Relaxed structures from a DFT study of a free-standing (210) film of 19 cation layers cut from rock salt (Fm-3m) MgO; bare

They can include metastable forms, forms that only their symmetry keeps from distorting, and reference structures, such as a clean host or a free molecule. Many lattices were held, and may come from another functional. Learned potentials proposed many of the starting structures, and made any amorphous part.

A film (19 Mg and 19 O atoms), relaxed in r2SCAN+rVV10:
38
Lattice="4.1869 0 0 2.0934 4.6811 0 0 0 30.9" pbc="T T F"
O 4.188 1.715 7.004
Mg 2.095 1.676 7.091
Mg 4.188 0.029 8.047
O 4.188 4.666 8.033
O 2.095 2.812 8.806
Mg 4.188 2.808 8.778
Mg 2.095 0.926 9.862
O 4.188 0.944 9.862
Mg 2.095 3.741 10.77
O 4.188 3.736 10.767
O 2.095 1.879 11.699
Mg 4.188 1.882 11.7
O 0.001 0.002 12.643
Mg 4.188 4.68 12.642
Mg 2.094 2.812 13.579
O 4.188 2.81 13.579
O 2.094 0.94 14.512
Mg 4.188 0.939 14.513
O 2.094 3.748 15.45
Mg 4.188 3.748 15.45
Mg 2.094 1.876 16.387
O 4.188 1.875 16.388
Mg 0.001 0.003 17.321
O 2.094 0.004 17.321
O 2.094 2.813 18.257
Mg 4.188 2.816 18.258
Mg 2.094 0.933 19.2
O 4.188 0.935 19.201
Mg 2.094 3.755 20.129
O 4.188 3.76 20.133
O 2.094 1.871 21.038
Mg 4.188 1.889 21.038
Mg 2.094 0.007 22.122
O 4.188 0.003 22.094
Mg 2.094 2.786 22.853
O 4.188 2.83 22.867
Mg 4.188 1.139 23.809
O 2.094 1.1 23.896
